Relaxed structures: Cmce FeSi2(010) on I4122 CdAs2(100)

1 cell of FeSi2(010) on 2 of CdAs2(100), with [001] along [010]; the film is strained by +3.3% and −4.1% in the plane and +0.4% along its normal. The learned potential PET-MAD placed the film on the substrate, for up to three pairs of terminations. DFT then relaxed up to 6 Å on each side of the interface, with the rest of the substrate held and the rest of the film rigid, and the same atoms of each slab alone.

The interface (48 As, 24 Cd, 48 Fe and 96 Si atoms), relaxed in r2SCAN+rVV10:
216
Lattice="0 7.9968 0 -9.4017 0 0 0 0 60.48" pbc="T T F"
Cd -9.32 0.507 6.606
Cd -4.62 0.507 6.606
As -7.411 2.208 6.694
As -2.71 2.208 6.694
As -8.81 3.607 8.133
As -4.109 3.607 8.133
As -6.551 0.548 8.306
As -1.85 0.548 8.306
As -5.238 2.097 9.702
As -0.537 2.097 9.702
Cd -7.101 4.062 10.12
Cd -2.4 4.062 10.12
Cd -8.313 0.09 10.384
Cd -3.612 0.09 10.384
As -5.295 5.995 10.745
As -0.594 5.995 10.745
As -8.814 4.482 12.243
As -4.113 4.482 12.243
As -6.464 7.513 12.243
As -1.763 7.513 12.243
As -7.639 5.998 13.758
As -2.938 5.998 13.758
Cd -4.701 0 14.242
Cd 0 0 14.242
Cd -5.876 3.998 14.242
Cd -1.175 3.998 14.242
As -7.639 1.999 14.726
As -2.938 1.999 14.726
As -6.464 0.484 16.241
As -1.763 0.484 16.241
As -8.814 3.514 16.241
As -4.113 3.514 16.241
As -5.288 1.999 17.756
As -0.588 1.999 17.756
Cd -8.226 0 18.241
Cd -3.526 0 18.241
Cd -7.051 3.998 18.241
Cd -2.35 3.998 18.241
As -5.288 5.998 18.724
As -0.588 5.998 18.724
As -8.814 4.482 20.24
As -4.113 4.482 20.24
As -6.464 7.513 20.24
As -1.763 7.513 20.24
As -7.639 5.998 21.755
As -2.938 5.998 21.755
Cd -4.701 0 22.239
Cd 0 0 22.239
Cd -5.876 3.998 22.239
Cd -1.175 3.998 22.239
As -7.639 1.999 22.723
As -2.938 1.999 22.723
As -6.464 0.484 24.238
As -1.763 0.484 24.238
As -8.814 3.514 24.238
As -4.113 3.514 24.238
As -5.287 1.997 25.75
As -0.593 2.018 25.778
Cd -6.927 4.239 25.988
Cd -2.37 4.341 26.023
Cd -8.203 0.03 26.312
Cd -3.329 0.26 26.485
As -4.947 5.85 26.719
As -0.748 6.166 26.977
As -8.675 4.436 28.044
As -6.078 7.66 27.986
As -4.257 4.311 28.672
As -2.15 7.307 28.667
Cd -1.865 2.862 28.761
Cd -6.289 2.569 28.958
As -7.59 6.318 29.219
Fe -8.88 3.027 30.057
Si -0.872 0.693 30.251
Si -7.881 0.911 30.462
Si -0.666 4.911 30.809
Si -7.554 4.733 30.864
Fe -8.896 6.92 31.052
As -4.171 4.705 31.455
Si -0.69 2.619 32.05
Si -5.328 2.143 32.108
Si -3.003 2.168 32.119
Si -7.647 2.615 32.177
Fe -6.872 0.442 32.469
Fe -1.492 0.446 32.451
Fe -6.162 4.362 32.523
Fe -2.16 4.387 32.461
Si -5.345 6.726 32.728
Si -3.016 6.74 32.698
Si -7.673 6.256 32.843
Si -0.7 6.259 32.86
Fe -8.892 1.954 33.954
Fe -4.18 3.022 33.978
Si -5.394 0.887 34.21
Si -2.963 0.892 34.203
Si -7.669 4.04 34.234
Si -0.692 4.021 34.2
Si -7.667 0.043 34.572
Si -0.699 0.049 34.571
Si -5.394 4.937 34.591
Si -2.949 4.936 34.564
Fe -8.884 5.941 34.84
Fe -4.176 6.967 34.822
Si -7.689 2.28 35.975
Si -0.679 2.283 35.967
Si -5.373 2.672 35.967
Si -2.988 2.679 35.958
Fe -6.199 0.468 36.319
Fe -2.163 0.486 36.313
Fe -6.862 4.484 36.323
Fe -1.498 4.465 36.318
Si -5.37 6.283 36.687
Si -2.987 6.288 36.678
Si -7.691 6.672 36.683
Si -0.674 6.668 36.676
Fe -4.17 1.964 37.795
Fe -8.893 2.994 37.798
Si -7.677 0.896 38.055
Si -0.695 0.9 38.053
Si -5.383 4.063 38.057
Si -2.965 4.059 38.059
Si -5.383 0.066 38.441
Si -2.964 0.062 38.441
Si -7.679 4.892 38.443
Si -0.697 4.899 38.444
Fe -4.171 5.961 38.702
Fe -8.892 6.994 38.7
Si -5.372 2.283 39.812
Si -2.989 2.29 39.82
Si -7.691 2.675 39.813
Si -0.674 2.67 39.823
Fe -6.864 0.486 40.174
Fe -1.498 0.468 40.18
Fe -6.199 4.465 40.179
Fe -2.161 4.484 40.185
Si -7.688 6.288 40.539
Si -0.669 6.283 40.549
Si -5.375 6.668 40.537
Si -2.99 6.672 40.545
Fe -8.87 1.964 41.657
Fe -4.192 2.994 41.66
Si -5.396 0.9 41.914
Si -2.976 0.896 41.917
Si -7.665 4.059 41.921
Si -0.683 4.063 41.918
Si -7.665 0.062 42.302
Si -0.683 0.066 42.303
Si -5.398 4.899 42.305
Si -2.978 4.892 42.305
Fe -8.872 5.961 42.563
Fe -4.191 6.994 42.561
Si -7.69 2.29 43.681
Si -0.671 2.283 43.673
Si -5.375 2.67 43.685
Si -2.99 2.675 43.675
Fe -6.199 0.468 44.042
Fe -2.163 0.486 44.036
Fe -6.862 4.484 44.047
Fe -1.498 4.465 44.041
Si -5.37 6.283 44.41
Si -2.987 6.288 44.401
Si -7.691 6.672 44.406
Si -0.674 6.668 44.399
Fe -4.17 1.964 45.518
Fe -8.893 2.994 45.522
Si -7.677 0.896 45.778
Si -0.695 0.9 45.776
Si -5.383 4.063 45.78
Si -2.965 4.059 45.783
Si -5.383 0.066 46.164
Si -2.964 0.062 46.164
Si -7.679 4.892 46.167
Si -0.697 4.899 46.167
Fe -4.171 5.961 46.425
Fe -8.892 6.994 46.423
Si -5.372 2.283 47.535
Si -2.989 2.29 47.543
Si -7.691 2.675 47.537
Si -0.674 2.67 47.546
Fe -6.864 0.486 47.897
Fe -1.498 0.468 47.903
Fe -6.199 4.465 47.903
Fe -2.161 4.484 47.908
Si -7.688 6.281 48.25
Si -0.673 6.28 48.257
Si -5.373 6.67 48.254
Si -2.986 6.672 48.26
Fe -8.879 1.966 49.337
Fe -4.182 3.001 49.366
Si -5.389 0.91 49.633
Si -2.97 0.906 49.637
Si -7.678 4.011 49.639
Si -0.682 4.017 49.641
Si -7.679 0.083 49.999
Si -0.678 0.084 50.003
Si -5.396 4.905 50.013
Si -2.97 4.905 50.018
Fe -8.876 5.938 50.195
Fe -4.182 6.993 50.258
Si -5.405 2.71 51.378
Si -2.958 2.708 51.376
Si -7.734 2.255 51.474
Si -0.627 2.263 51.478
Fe -6.211 0.516 51.715
Fe -2.143 0.516 51.719
Fe -6.875 4.548 51.694
Fe -1.488 4.547 51.697
Si -7.718 6.738 52.033
Si -0.639 6.732 52.03
Si -5.416 6.301 52.108
Si -2.945 6.305 52.109
Fe -4.181 2.054 53.117
Si -5.396 4.06 53.472
Si -2.967 4.062 53.47
Si -5.345 0.112 53.776
Si -3.018 0.113 53.777
Fe -4.181 6.063 53.936

The strained slab of Cmce FeSi2(010) alone (48 Fe and 96 Si atoms), relaxed in r2SCAN+rVV10:
144
Lattice="0 7.9968 0 -9.4017 0 0 0 0 38.4" pbc="T T F"
Fe -8.893 2.899 7.284
Si -7.732 0.866 7.495
Si -0.652 0.866 7.494
Si -7.663 4.852 7.819
Si -0.719 4.852 7.819
Fe -8.893 6.895 8.111
Si -7.669 2.678 9.147
Si -0.715 2.677 9.148
Si -5.399 2.208 9.329
Si -2.986 2.21 9.328
Fe -6.826 0.451 9.554
Fe -1.558 0.452 9.553
Fe -6.178 4.41 9.603
Fe -2.206 4.411 9.601
Si -7.677 6.25 9.869
Si -0.707 6.251 9.869
Si -5.349 6.682 9.865
Si -3.035 6.682 9.866
Fe -8.889 1.984 11.02
Fe -4.196 3.022 11.083
Si -5.397 0.864 11.319
Si -2.989 0.866 11.316
Si -7.677 4.06 11.281
Si -0.705 4.059 11.278
Si -7.679 0.045 11.64
Si -0.705 0.049 11.639
Si -5.397 4.945 11.671
Si -2.987 4.941 11.669
Fe -8.893 5.966 11.906
Fe -4.192 6.997 11.968
Si -0.683 2.292 13.042
Si -7.7 2.294 13.05
Si -5.386 2.678 13.069
Si -2.997 2.682 13.061
Fe -6.21 0.476 13.408
Fe -2.174 0.495 13.402
Fe -6.873 4.493 13.412
Fe -1.509 4.474 13.407
Si -5.381 6.292 13.776
Si -2.998 6.297 13.767
Si -7.702 6.681 13.772
Si -0.685 6.676 13.765
Fe -4.181 1.973 14.884
Fe -8.904 3.003 14.887
Si -7.688 0.905 15.144
Si -0.706 0.909 15.142
Si -5.394 4.072 15.146
Si -2.975 4.068 15.148
Si -5.394 0.074 15.53
Si -2.975 0.071 15.529
Si -7.689 4.901 15.532
Si -0.708 4.907 15.533
Fe -4.182 5.97 15.791
Fe -8.903 7.002 15.788
Si -5.383 2.292 16.901
Si -3 2.298 16.909
Si -7.702 2.684 16.902
Si -0.685 2.678 16.912
Fe -6.875 0.495 17.263
Fe -1.509 0.476 17.269
Fe -6.21 4.474 17.268
Fe -2.172 4.493 17.274
Si -7.699 6.297 17.628
Si -0.68 6.292 17.638
Si -5.386 6.676 17.626
Si -3.001 6.681 17.634
Fe -8.881 1.973 18.746
Fe -4.203 3.003 18.749
Si -5.407 0.909 19.003
Si -2.987 0.905 19.006
Si -7.676 4.068 19.01
Si -0.694 4.072 19.007
Si -7.676 0.071 19.391
Si -0.694 0.074 19.392
Si -5.409 4.907 19.394
Si -2.989 4.901 19.394
Fe -4.202 7.002 19.65
Fe -8.883 5.97 19.652
Si -7.701 2.298 20.77
Si -0.682 2.292 20.762
Si -5.386 2.678 20.774
Si -3.001 2.684 20.764
Fe -6.21 0.476 21.131
Fe -2.174 0.495 21.125
Fe -6.873 4.493 21.136
Fe -1.509 4.474 21.13
Si -5.381 6.292 21.499
Si -2.998 6.297 21.49
Si -7.702 6.681 21.495
Si -0.685 6.676 21.488
Fe -4.181 1.973 22.607
Fe -8.904 3.003 22.61
Si -7.688 0.905 22.867
Si -0.706 0.909 22.865
Si -5.394 4.072 22.869
Si -2.975 4.068 22.872
Si -5.394 0.074 23.253
Si -2.975 0.071 23.253
Si -7.689 4.901 23.255
Si -0.708 4.907 23.256
Fe -4.182 5.97 23.514
Fe -8.903 7.002 23.512
Si -5.383 2.292 24.624
Si -3 2.298 24.632
Si -7.702 2.684 24.626
Si -0.685 2.678 24.635
Fe -6.875 0.495 24.986
Fe -1.509 0.476 24.992
Fe -6.21 4.474 24.991
Fe -2.172 4.493 24.997
Si -7.699 6.29 25.338
Si -0.683 6.288 25.346
Si -5.385 6.679 25.343
Si -2.997 6.681 25.349
Fe -8.89 1.974 26.426
Fe -4.193 3.009 26.455
Si -5.4 0.919 26.722
Si -2.981 0.915 26.726
Si -7.689 4.019 26.728
Si -0.693 4.025 26.729
Si -7.69 0.092 27.088
Si -0.689 0.093 27.092
Si -5.407 4.914 27.102
Si -2.981 4.914 27.107
Fe -8.887 5.946 27.284
Fe -4.193 7.002 27.347
Si -5.416 2.718 28.467
Si -2.969 2.717 28.465
Si -7.745 2.263 28.563
Si -0.637 2.272 28.567
Fe -6.222 0.524 28.804
Fe -2.154 0.525 28.808
Fe -6.886 4.556 28.783
Fe -1.499 4.555 28.786
Si -7.729 6.747 29.122
Si -0.65 6.74 29.119
Si -5.427 6.309 29.197
Si -2.956 6.313 29.198
Fe -4.192 2.063 30.206
Si -5.407 4.069 30.561
Si -2.978 4.071 30.559
Si -5.356 0.121 30.865
Si -3.029 0.121 30.866
Fe -4.192 6.072 31.025

The interface (48 As, 24 Cd, 48 Fe and 96 Si atoms), relaxed in r2SCAN+rVV10:
216
Lattice="0 7.9968 0 -9.4017 0 0 0 0 60.48" pbc="T T F"
Cd -9.32 0.507 6.566
Cd -4.62 0.507 6.566
As -7.411 2.208 6.654
As -2.71 2.208 6.654
As -8.81 3.607 8.092
As -4.109 3.607 8.092
As -6.551 0.548 8.265
As -1.85 0.548 8.265
As -5.238 2.097 9.662
As -0.537 2.097 9.662
Cd -7.101 4.062 10.08
Cd -2.4 4.062 10.08
Cd -8.313 0.09 10.344
Cd -3.612 0.09 10.344
As -5.295 5.995 10.705
As -0.594 5.995 10.705
As -8.814 4.482 12.203
As -4.113 4.482 12.203
As -6.464 7.513 12.203
As -1.763 7.513 12.203
As -7.639 5.998 13.718
As -2.938 5.998 13.718
Cd -4.701 0 14.202
Cd 0 0 14.202
Cd -5.876 3.998 14.202
Cd -1.175 3.998 14.202
As -7.639 1.999 14.686
As -2.938 1.999 14.686
As -6.464 0.484 16.201
As -1.763 0.484 16.201
As -8.814 3.514 16.201
As -4.113 3.514 16.201
As -5.288 1.999 17.716
As -0.588 1.999 17.716
Cd -8.226 0 18.2
Cd -3.526 0 18.2
Cd -7.051 3.998 18.2
Cd -2.35 3.998 18.2
As -5.288 5.998 18.684
As -0.588 5.998 18.684
As -8.814 4.482 20.2
As -4.113 4.482 20.2
As -6.464 7.513 20.2
As -1.763 7.513 20.2
As -7.639 5.998 21.715
As -2.938 5.998 21.715
Cd -4.701 0 22.199
Cd 0 0 22.199
Cd -5.876 3.998 22.199
Cd -1.175 3.998 22.199
As -7.639 1.999 22.683
As -2.938 1.999 22.683
As -6.464 0.484 24.198
As -1.763 0.484 24.198
As -8.814 3.514 24.198
As -4.113 3.514 24.198
As -5.315 1.994 25.71
As -0.602 2.023 25.736
Cd -3.575 7.685 25.878
Cd -8.214 0.018 26.273
Cd -7.159 3.988 26.292
Cd -2.428 3.959 26.358
As -5.235 5.914 26.858
As -0.855 6.245 27.013
As -4.526 3.868 28.031
As -6.061 7.897 28.063
As -8.858 4.69 28.346
As -1.722 7.541 29.004
As -7.693 6.683 29.267
Cd -2.732 4.043 29.763
Cd -5.089 1.728 30.328
Si -1.165 1.688 30.335
Si -8.257 2.035 30.396
Fe -0.275 3.897 30.548
Fe -9.157 7.913 30.608
Si -1.211 6.09 30.935
As -4.258 6.385 31.144
Si -8.15 5.548 31.166
Fe -2.437 2.398 32.081
Fe -7.077 1.35 32.162
Si -1.176 0.27 32.35
Si -3.538 0.38 32.367
Si -8.32 3.431 32.379
Si -5.953 3.413 32.413
Si -3.696 4.316 32.675
Si -1.217 4.294 32.687
Si -8.291 7.448 32.712
Si -5.86 7.361 32.692
Fe -2.446 6.384 32.961
Fe -7.086 5.318 33.086
Si -8.295 1.662 34.133
Si -5.905 1.671 34.149
Si -3.604 2.101 34.145
Si -1.221 2.075 34.094
Fe -9.151 3.863 34.461
Fe -5.076 3.881 34.49
Fe -4.409 7.897 34.464
Fe -0.386 7.866 34.453
Si -3.597 5.68 34.835
Si -1.22 5.679 34.808
Si -8.302 6.057 34.836
Si -5.904 6.089 34.853
Fe -2.394 1.364 35.95
Fe -7.12 2.389 35.966
Si -8.322 0.294 36.218
Si -5.894 0.294 36.217
Si -3.614 3.465 36.227
Si -1.191 3.453 36.214
Si -8.324 4.297 36.59
Si -5.904 4.29 36.59
Si -3.609 7.461 36.588
Si -1.19 7.457 36.587
Fe -2.397 5.359 36.849
Fe -7.118 6.392 36.846
Si -3.597 1.681 37.959
Si -1.215 1.688 37.967
Si -8.302 2.068 37.97
Si -5.917 2.074 37.96
Fe -4.425 3.863 38.326
Fe -0.387 3.882 38.332
Fe -9.126 7.863 38.327
Fe -5.09 7.881 38.321
Si -8.297 5.681 38.696
Si -5.914 5.686 38.686
Si -3.601 6.066 38.684
Si -1.216 6.07 38.692
Fe -7.096 1.362 39.804
Fe -2.418 2.392 39.807
Si -3.622 0.298 40.061
Si -1.202 0.294 40.064
Si -8.31 3.461 40.065
Si -5.891 3.457 40.068
Si -8.31 7.461 40.45
Si -5.891 7.457 40.449
Si -3.623 4.297 40.452
Si -1.204 4.29 40.452
Fe -7.098 5.359 40.71
Fe -2.417 6.392 40.708
Si -8.298 1.681 41.82
Si -5.916 1.688 41.828
Si -3.601 2.068 41.831
Si -1.216 2.074 41.822
Fe -9.126 3.863 42.188
Fe -5.088 3.882 42.193
Fe -4.425 7.863 42.189
Fe -0.389 7.881 42.183
Si -1.213 5.686 42.548
Si -8.302 6.066 42.546
Si -3.596 5.681 42.557
Si -5.916 6.07 42.553
Fe -2.395 1.362 43.665
Fe -7.119 2.392 43.668
Si -8.323 0.298 43.923
Si -5.903 0.294 43.925
Si -3.609 3.461 43.927
Si -1.19 3.457 43.929
Si -8.324 4.297 44.314
Si -5.904 4.29 44.313
Si -3.609 7.461 44.311
Si -1.19 7.457 44.311
Fe -2.397 5.359 44.572
Fe -7.118 6.392 44.57
Si -3.597 1.681 45.682
Si -1.215 1.688 45.69
Si -8.302 2.068 45.693
Si -5.917 2.074 45.684
Fe -4.425 3.863 46.049
Fe -5.09 7.881 46.044
Fe -0.387 3.882 46.055
Fe -9.126 7.863 46.05
Si -8.297 5.681 46.419
Si -5.914 5.686 46.409
Si -3.601 6.066 46.407
Si -1.216 6.07 46.415
Fe -7.096 1.362 47.527
Fe -2.418 2.392 47.53
Si -3.622 0.298 47.784
Si -1.202 0.294 47.787
Si -8.31 3.461 47.788
Si -5.891 3.457 47.791
Si -3.623 4.297 48.175
Si -1.204 4.29 48.175
Si -8.31 7.461 48.173
Si -5.891 7.457 48.172
Fe -7.091 5.36 48.409
Fe -2.421 6.39 48.407
Si -8.312 1.657 49.519
Si -1.204 2.1 49.52
Si -5.924 1.695 49.565
Si -3.591 2.062 49.568
Fe -9.114 3.873 49.864
Fe -5.079 3.883 49.901
Fe -4.434 7.867 49.897
Fe -0.398 7.879 49.861
Si -1.205 5.67 50.233
Si -8.306 6.086 50.232
Si -3.592 5.695 50.276
Si -5.92 6.059 50.272
Fe -2.33 1.404 51.365
Fe -7.184 2.356 51.363
Si -5.95 0.32 51.646
Si -8.392 0.347 51.689
Si -3.562 3.441 51.651
Si -1.119 3.409 51.695
Si -5.928 4.212 52.021
Si -8.312 4.354 51.981
Si -1.199 7.406 51.984
Si -3.584 7.542 52.018
Fe -2.363 5.386 52.198
Fe -7.141 6.371 52.198
Si -3.563 1.673 53.377
Si -5.962 2.085 53.38
Fe -4.451 3.869 53.641
Fe -5.066 7.879 53.633
Si -3.616 6.055 53.944
Si -5.906 5.693 53.956

The strained slab of Cmce FeSi2(010) alone (48 Fe and 96 Si atoms), relaxed in r2SCAN+rVV10:
144
Lattice="0 7.9968 0 -9.4017 0 0 0 0 38.4" pbc="T T F"
Si -1.207 1.68 7.408
Si -8.338 2.086 7.408
Fe -0.38 3.887 7.708
Fe -9.165 7.875 7.708
Si -8.266 5.648 8.026
Si -1.278 6.114 8.026
Fe -7.08 1.371 9.129
Fe -2.465 2.394 9.129
Si -1.243 0.232 9.355
Si -3.636 0.376 9.39
Si -5.91 3.388 9.391
Si -8.303 3.533 9.355
Si -1.268 4.327 9.709
Si -3.71 4.371 9.69
Si -8.277 7.434 9.71
Si -5.835 7.39 9.69
Fe -7.047 5.369 9.998
Fe -2.498 6.392 9.998
Si -8.307 1.692 11.103
Si -5.92 1.669 11.148
Si -3.626 2.096 11.147
Si -1.239 2.073 11.102
Fe -9.158 3.873 11.459
Fe -5.101 3.876 11.514
Fe -4.445 7.884 11.513
Fe -0.388 7.888 11.458
Si -1.239 5.702 11.807
Si -8.306 6.059 11.806
Si -3.622 5.676 11.852
Si -5.923 6.084 11.853
Fe -2.406 1.373 12.967
Fe -7.139 2.391 12.968
Si -8.337 0.303 13.213
Si -5.915 0.298 13.23
Si -3.631 3.466 13.231
Si -1.208 3.462 13.214
Si -8.34 4.301 13.597
Si -5.92 4.295 13.597
Si -3.625 7.465 13.595
Si -1.206 7.462 13.594
Fe -2.413 5.363 13.855
Fe -7.134 6.396 13.853
Si -3.613 1.686 14.965
Si -1.23 1.692 14.973
Si -8.317 2.072 14.976
Si -5.932 2.078 14.967
Fe -4.44 3.868 15.333
Fe -0.403 3.887 15.338
Fe -9.141 7.867 15.334
Fe -5.105 7.885 15.327
Si -8.312 5.686 15.702
Si -5.929 5.691 15.693
Si -3.616 6.07 15.691
Si -1.231 6.074 15.698
Fe -7.112 1.367 16.81
Fe -2.434 2.397 16.813
Si -3.638 0.303 17.068
Si -1.218 0.299 17.07
Si -8.326 3.466 17.072
Si -5.907 3.462 17.074
Si -3.639 4.301 17.458
Si -1.219 4.295 17.458
Si -8.326 7.465 17.456
Si -5.907 7.462 17.455
Fe -7.113 5.363 17.717
Fe -2.433 6.396 17.714
Si -8.314 1.686 18.827
Si -5.931 1.692 18.835
Si -3.616 2.072 18.838
Si -1.231 2.078 18.828
Fe -9.141 3.868 19.194
Fe -5.104 3.887 19.2
Fe -4.441 7.867 19.195
Fe -0.405 7.885 19.189
Si -3.612 5.686 19.564
Si -1.229 5.691 19.554
Si -8.317 6.07 19.552
Si -5.932 6.074 19.559
Fe -2.411 1.367 20.672
Fe -7.134 2.397 20.675
Si -8.338 0.303 20.929
Si -5.918 0.299 20.932
Si -3.625 3.466 20.933
Si -1.206 3.462 20.936
Si -8.34 4.301 21.32
Si -5.92 4.295 21.32
Si -3.625 7.465 21.318
Si -1.206 7.462 21.317
Fe -2.413 5.363 21.578
Fe -7.134 6.396 21.576
Si -3.613 1.686 22.688
Si -1.23 1.692 22.696
Si -8.317 2.072 22.699
Si -5.932 2.078 22.69
Fe -4.44 3.868 23.056
Fe -0.403 3.887 23.061
Fe -9.141 7.867 23.057
Fe -5.105 7.885 23.051
Si -8.312 5.686 23.425
Si -5.929 5.691 23.416
Si -3.616 6.07 23.414
Si -1.231 6.074 23.421
Fe -7.112 1.367 24.533
Fe -2.434 2.397 24.536
Si -3.638 0.303 24.791
Si -1.218 0.299 24.793
Si -8.326 3.466 24.795
Si -5.907 3.462 24.797
Si -3.639 4.301 25.182
Si -1.219 4.295 25.181
Si -8.326 7.465 25.179
Si -5.907 7.462 25.179
Fe -7.107 5.364 25.415
Fe -2.437 6.395 25.414
Si -8.327 1.662 26.526
Si -1.219 2.104 26.526
Si -5.939 1.7 26.572
Si -3.607 2.066 26.574
Fe -9.13 3.877 26.87
Fe -5.094 3.887 26.908
Fe -4.449 7.872 26.903
Fe -0.414 7.883 26.868
Si -1.22 5.675 27.239
Si -8.322 6.09 27.238
Si -3.607 5.7 27.282
Si -5.936 6.063 27.279
Fe -2.345 1.408 28.371
Fe -7.2 2.361 28.37
Si -5.965 0.324 28.652
Si -8.407 0.351 28.695
Si -3.577 3.446 28.657
Si -1.135 3.413 28.701
Si -5.944 4.217 29.027
Si -8.328 4.359 28.987
Si -1.214 7.411 28.99
Si -3.599 7.546 29.025
Fe -2.379 5.39 29.205
Fe -7.157 6.376 29.204
Si -3.578 1.677 30.383
Si -5.977 2.089 30.387
Fe -4.467 3.873 30.647
Fe -5.082 7.884 30.64
Si -5.922 5.697 30.963
Si -3.631 6.059 30.95
